Relaxed point defects in Er2MgS4 (Fd-3m)

Each is one defect in a periodic cell, named by the atoms that it adds and removes. Nearby atoms may have rearranged, and its site needn't be the most stable one. Unless it was free, the lattice is the bulk crystal's, which may come from another functional.

One interstitial H atom (Er16HMg8S32, charge +1), loosely relaxed in r2SCAN+rVV10:
57
Lattice="0 11.0037 0 -11.0037 0 0 0 0 11.0037" pbc="T T T"
Er -5.499 5.51 0
S -8.315 0.083 0.084
S -10.956 2.691 0.057
S -2.804 5.555 0.062
S -5.455 8.205 0.058
Mg -4.124 1.353 1.341
Mg -9.651 6.86 1.356
H -7.079 2.092 2.38
S -10.975 0.042 2.685
Er -0.153 2.702 2.723
S -8.167 2.785 2.746
S -5.417 5.586 2.696
S -2.794 8.215 2.694
Er -5.481 8.274 2.747
S -2.746 2.809 2.803
S -0.013 5.378 2.796
Er -2.729 5.531 2.754
S -8.195 8.247 2.817
Er -8.328 10.85 2.763
S -5.62 10.995 2.788
Mg -1.387 9.621 4.156
Mg -6.738 4.281 4.266
S -0.033 2.796 5.399
S -5.551 8.319 5.444
S -8.208 10.954 5.432
Er -5.507 0.009 5.508
S -2.815 0.066 5.547
Er -2.741 2.759 5.525
Er -10.998 5.501 5.504
S -2.688 5.454 5.45
S -10.943 8.193 5.544
Er -8.248 8.258 5.537
S -5.429 2.702 5.574
S -8.306 5.574 5.575
Mg -9.647 1.364 6.862
Mg -4.117 6.89 6.881
S -5.46 0.065 8.199
S -2.795 2.697 8.209
S -10.943 5.545 8.196
S -8.303 8.219 8.219
Er -0.002 8.241 8.24
Er -2.761 10.998 8.244
S -8.198 2.818 8.256
Er -5.486 2.757 8.268
Er -8.246 5.531 8.263
S -5.549 5.455 8.307
S -2.691 8.309 8.305
S -0.059 10.944 8.295
Mg -1.379 4.145 9.627
Mg -6.875 9.649 9.646
Er -8.293 2.765 10.876
S -0.057 8.303 10.943
S -2.695 10.946 10.941
S -5.594 2.801 10.972
S -8.2 5.44 10.954
Er -2.758 8.25 10.994
Er -0.007 10.989 10.977
